Relaxed structures from a DFT study of SiH4 adsorbed on dried amorphous SiO2, with strained, exposed Si and 1.4 free OH per nm²

They can include metastable forms and reference structures, such as a clean host or a free molecule. Learned potentials proposed many of the starting structures, and made any amorphous part.

A slab (H12O58Si30), relaxed in r2SCAN+rVV10 with the first 34 atoms held:
100
Lattice="12.0481 0 0 -0.1842 12.0409 0 0 0 27" pbc="T T F"
H 6.495 8.504 5
H 1.397 2.37 5.221
H 5.891 4.253 5.189
H 11.44 11.547 5.236
O 0.269 11.591 5.618
O 0.771 2.226 5.933
O 8.161 3.645 6.092
H 10.633 4.226 6.212
Si 6.606 3.958 6.436
Si 6.571 8.685 6.449
Si 0.771 0.764 6.654
O 7.192 10.182 6.744
H 2.94 4.14 6.884
Si 9.444 3.98 7.027
O 5.941 2.668 7.147
O 7.549 7.546 7.092
O 5.076 8.57 7.086
O 2.237 0.405 7.21
O 6.488 5.182 7.481
O 9.145 0.083 7.704
O 11.695 0.874 7.784
O 9.067 5.368 7.81
O 3.884 10.753 7.875
O 9.703 2.679 7.951
Si 7.654 6.183 7.968
Si 7.948 10.878 8
Si 3.326 0.06 8.346
Si 10.2 1.178 8.301
Si 4.285 9.267 8.312
O 8.806 9.659 8.647
O 2.967 8.441 8.835
O 6.863 11.426 9.101
O 5.329 9.28 9.562
O 2.308 11.819 9.685
Si 3.062 4.285 8.36
O 3.146 5.878 8.517
O 4.479 1.135 8.641
Si 5.378 2.459 8.632
O 4.426 3.69 9.029
O 1.835 3.625 9.205
O 7.364 6.403 9.544
O 6.694 2.386 9.577
Si 2.871 7.029 9.591
O 10.388 1.057 9.876
O 1.402 6.752 10.221
Si 9.114 9.491 10.257
O 9.152 3.199 10.6
O 10.555 10.101 10.619
O 11.816 3.171 10.743
Si 1.382 3.318 10.742
O 4.087 7.117 10.67
Si 7.046 11.57 10.705
Si 7.724 2.48 10.792
O 8.999 7.968 10.775
Si 10.492 2.288 10.929
Si 7.704 7.007 11.006
Si 5.025 8.423 10.958
Si 1.988 0.281 11.15
O 7.966 10.311 11.077
O 8.146 0.877 11.166
O 2.061 1.92 11.238
O 0.265 11.895 11.421
O 6.438 7.891 11.521
O 5.736 11.872 11.605
O 1.75 4.62 11.674
Si 1.157 6.157 11.718
Si 11.269 10.757 11.929
O 4.254 9.377 11.999
O 6.995 3.074 12.067
O 8.011 5.886 12.126
O 11.678 6.096 12.273
O 2.753 11.613 12.254
O 10.36 1.606 12.354
O 1.858 7.322 12.631
O 0.133 9.583 12.578
O 10.057 11.308 12.906
Si 9.16 0.548 12.959
Si 3.529 10.406 13.019
Si 6.17 0.043 13.265
Si 1.108 8.57 13.393
O 7.571 11.655 13.379
Si 7.323 2.701 13.625
Si 8.182 5.685 13.745
O 6.091 1.589 13.867
O 8.646 1.821 13.921
Si 11.352 6.301 13.882
O 2.391 9.529 13.856
O 4.763 11.147 13.855
H 0.772 2.47 14.118
O 9.75 6.061 14.069
O 7.645 4.193 14.219
H 0.862 0.064 14.31
O -0.002 7.746 14.317
O 7.228 6.684 14.584
H 7.445 7.618 14.6
H 11.895 4.293 14.707
O 0.108 5.215 14.776
Si 0.529 1.318 15.023
H 11.151 1.306 15.425
H 1.388 1.45 16.221

A slab (H12O58Si30), relaxed in r2SCAN+rVV10 with the first 34 atoms held:
100
Lattice="12.0481 0 0 -0.1842 12.0409 0 0 0 27" pbc="T T F"
H 6.495 8.504 5
H 1.397 2.37 5.221
H 5.891 4.253 5.189
H 11.44 11.547 5.236
O 0.269 11.591 5.618
O 0.771 2.226 5.933
O 8.161 3.645 6.092
H 10.633 4.226 6.212
Si 6.606 3.958 6.436
Si 6.571 8.685 6.449
Si 0.771 0.764 6.654
O 7.192 10.182 6.744
H 2.94 4.14 6.884
Si 9.444 3.98 7.027
O 5.941 2.668 7.147
O 7.549 7.546 7.092
O 5.076 8.57 7.086
O 2.237 0.405 7.21
O 6.488 5.182 7.481
O 9.145 0.083 7.704
O 11.695 0.874 7.784
O 9.067 5.368 7.81
O 3.884 10.753 7.875
O 9.703 2.679 7.951
Si 7.654 6.183 7.968
Si 7.948 10.878 8
Si 3.326 0.06 8.346
Si 10.2 1.178 8.301
Si 4.285 9.267 8.312
O 8.806 9.659 8.647
O 2.967 8.441 8.835
O 6.863 11.426 9.101
O 5.329 9.28 9.562
O 2.308 11.819 9.685
Si 2.976 4.296 8.355
O 3.063 5.888 8.527
Si 5.339 2.508 8.634
O 4.484 1.143 8.651
O 4.333 3.7 9.003
O 1.744 3.642 9.206
O 7.381 6.413 9.547
Si 2.857 7.043 9.609
O 6.588 2.651 9.651
O 10.467 1.082 9.87
O 1.403 6.802 10.286
Si 9.11 9.53 10.277
O 9.167 3.252 10.531
O 4.095 7.125 10.669
O 10.526 10.167 10.724
Si 7.071 11.626 10.682
O 8.118 0.941 10.845
Si 7.735 2.519 10.756
Si 1.37 3.326 10.766
O 9.012 7.997 10.781
Si 10.454 2.307 10.918
O 11.81 3.165 10.878
Si 7.74 7.008 11.006
Si 5.048 8.422 10.956
O 7.951 10.336 11.084
Si 2.032 0.297 11.16
O 2.095 1.937 11.228
O 6.448 7.857 11.542
O 0.315 11.917 11.487
O 5.794 11.928 11.643
O 1.783 4.631 11.68
Si 1.202 6.168 11.772
O 4.32 9.386 12.019
Si 11.34 10.765 12.003
O 8.069 5.878 12.12
O 7.228 2.965 12.197
O 10.201 1.62 12.338
O 2.825 11.637 12.252
O 11.737 6.112 12.36
O 0.224 9.563 12.559
O 1.937 7.309 12.696
Si 3.608 10.438 13.027
O 10.269 11.353 13.127
Si 9.338 0.533 13.233
Si 6.262 0.082 13.279
O 7.7 11.724 13.303
Si 1.192 8.582 13.422
Si 8.254 5.685 13.741
Si 7.539 2.645 13.761
O 2.468 9.561 13.868
O 4.854 11.175 13.862
O 6.259 1.575 13.992
Si 11.398 6.349 13.959
H 6.671 7.233 13.975
H 9.029 8.985 14.05
O 9.792 6.103 14.116
O 8.823 1.744 14.26
O 7.851 4.169 14.278
O 0.072 7.791 14.364
O 7.258 6.701 14.517
O 0.113 5.269 14.895
H 11.731 4.425 15.043
Si 8.576 9.369 15.406
H 7.099 9.5 15.426
H 9.166 10.687 15.757
H 9.018 8.368 16.402

A slab (H12O58Si30), relaxed in r2SCAN+rVV10 with the first 34 atoms held:
100
Lattice="12.0481 0 0 -0.1842 12.0409 0 0 0 27" pbc="T T F"
H 6.495 8.504 5
H 1.397 2.37 5.221
H 5.891 4.253 5.189
H 11.44 11.547 5.236
O 0.269 11.591 5.618
O 0.771 2.226 5.933
O 8.161 3.645 6.092
H 10.633 4.226 6.212
Si 6.606 3.958 6.436
Si 6.571 8.685 6.449
Si 0.771 0.764 6.654
O 7.192 10.182 6.744
H 2.94 4.14 6.884
Si 9.444 3.98 7.027
O 5.941 2.668 7.147
O 7.549 7.546 7.092
O 5.076 8.57 7.086
O 2.237 0.405 7.21
O 6.488 5.182 7.481
O 9.145 0.083 7.704
O 11.695 0.874 7.784
O 9.067 5.368 7.81
O 3.884 10.753 7.875
O 9.703 2.679 7.951
Si 7.654 6.183 7.968
Si 7.948 10.878 8
Si 3.326 0.06 8.346
Si 10.2 1.178 8.301
Si 4.285 9.267 8.312
O 8.806 9.659 8.647
O 2.967 8.441 8.835
O 6.863 11.426 9.101
O 5.329 9.28 9.562
O 2.308 11.819 9.685
Si 2.978 4.295 8.356
O 3.068 5.887 8.525
Si 5.341 2.507 8.634
O 4.484 1.142 8.652
O 4.335 3.699 9.004
O 1.747 3.642 9.211
O 6.592 2.648 9.647
O 7.393 6.405 9.552
Si 2.863 7.042 9.608
O 10.466 1.077 9.869
O 1.41 6.796 10.286
Si 9.112 9.53 10.277
O 9.172 3.247 10.539
O 4.099 7.125 10.668
O 10.526 10.17 10.731
Si 7.07 11.625 10.681
Si 7.736 2.521 10.757
Si 1.373 3.324 10.77
O 9.017 7.999 10.784
O 8.114 0.941 10.855
Si 10.458 2.299 10.921
O 11.813 3.157 10.883
Si 7.742 7.009 11.011
Si 5.053 8.422 10.957
O 7.956 10.341 11.085
Si 2.031 0.292 11.161
O 2.098 1.932 11.23
O 6.459 7.873 11.525
O 0.315 11.917 11.499
O 5.794 11.927 11.645
O 1.789 4.626 11.685
Si 1.212 6.166 11.773
O 4.321 9.39 12.016
Si 11.339 10.763 12.014
O 8.073 5.898 12.142
O 7.224 2.975 12.194
O 2.831 11.637 12.249
O 10.206 1.594 12.332
O 11.748 6.11 12.361
O 0.227 9.56 12.563
O 1.946 7.31 12.694
Si 3.611 10.438 13.026
O 10.258 11.332 13.147
Si 9.331 0.522 13.23
Si 6.261 0.084 13.279
O 7.694 11.714 13.32
Si 1.202 8.582 13.423
H 0.458 2.49 13.832
Si 7.538 2.651 13.756
Si 8.256 5.693 13.762
O 2.473 9.563 13.87
O 4.855 11.176 13.867
O 6.258 1.58 13.988
Si 11.407 6.355 13.957
O 9.796 6.152 14.107
O 8.822 1.745 14.249
H 2.834 2.405 14.317
O 7.854 4.172 14.28
H 7.25 7.572 14.447
O 0.088 7.79 14.369
O 7.227 6.624 14.59
H 1.423 0.465 14.702
Si 1.495 1.947 14.746
O 0.103 5.267 14.902
H 11.74 4.404 14.993
H 1.204 2.411 16.123

A slab (H12O58Si30), relaxed in r2SCAN+rVV10 with the first 34 atoms held:
100
Lattice="12.0481 0 0 -0.1842 12.0409 0 0 0 27" pbc="T T F"
H 6.495 8.504 5
H 1.397 2.37 5.221
H 5.891 4.253 5.189
H 11.44 11.547 5.236
O 0.269 11.591 5.618
O 0.771 2.226 5.933
O 8.161 3.645 6.092
H 10.633 4.226 6.212
Si 6.606 3.958 6.436
Si 6.571 8.685 6.449
Si 0.771 0.764 6.654
O 7.192 10.182 6.744
H 2.94 4.14 6.884
Si 9.444 3.98 7.027
O 5.941 2.668 7.147
O 7.549 7.546 7.092
O 5.076 8.57 7.086
O 2.237 0.405 7.21
O 6.488 5.182 7.481
O 9.145 0.083 7.704
O 11.695 0.874 7.784
O 9.067 5.368 7.81
O 3.884 10.753 7.875
O 9.703 2.679 7.951
Si 7.654 6.183 7.968
Si 7.948 10.878 8
Si 3.326 0.06 8.346
Si 10.2 1.178 8.301
Si 4.285 9.267 8.312
O 8.806 9.659 8.647
O 2.967 8.441 8.835
O 6.863 11.426 9.101
O 5.329 9.28 9.562
O 2.308 11.819 9.685
Si 2.923 4.275 8.375
Si 5.337 2.522 8.634
O 3.011 5.867 8.568
O 4.498 1.139 8.661
O 4.288 3.679 9.008
O 1.688 3.611 9.237
O 7.394 6.446 9.54
O 6.614 2.763 9.605
Si 2.862 7.049 9.633
O 10.426 1.025 9.887
Si 9.224 9.547 10.224
O 1.435 6.821 10.367
O 10.749 10.024 10.447
O 9.237 3.216 10.678
O 4.119 7.136 10.672
Si 7.155 11.656 10.668
O 8.047 1.038 10.825
Si 7.728 2.609 10.751
Si 1.345 3.26 10.807
O 9.047 8.042 10.772
O 11.817 2.966 11.045
Si 7.756 7.085 10.977
Si 5.058 8.444 10.956
Si 10.425 2.139 11.061
O 8.194 10.487 11.069
Si 2.085 0.283 11.173
O 2.158 1.915 11.25
O 6.484 7.948 11.508
O 0.372 11.868 11.467
O 1.75 4.578 11.702
O 5.906 11.827 11.69
Si 1.228 6.127 11.824
Si 11.516 10.554 11.777
O 4.338 9.392 12.036
O 7.14 3.163 12.126
O 8.071 5.975 12.099
O 0.495 9.396 12.251
O 2.887 11.649 12.27
O 11.747 6.118 12.378
O 10.119 1.397 12.479
O 2.023 7.173 12.813
O 10.356 10.904 12.863
Si 3.669 10.456 13.052
Si 6.347 0.108 13.3
Si 9.614 0.114 13.395
Si 1.295 8.537 13.375
O 7.79 11.824 13.468
Si 7.295 2.948 13.71
Si 8.174 5.92 13.725
O 6.221 1.663 13.877
O 2.52 9.554 13.877
O 4.918 11.203 13.889
Si 11.37 6.437 13.952
O 9.758 6.162 14.101
O 7.389 4.53 14.202
O 0.051 7.901 14.285
H 6.476 7.174 14.445
O 8.602 2.371 14.477
O 7.434 7.154 14.463
H 10.05 0.3 14.778
O 0.084 5.425 14.965
H 11.775 4.538 15.06
H 11.005 2.773 15.191
Si 9.614 2.754 15.716
H 9.285 4.091 16.256
H 9.505 1.732 16.776
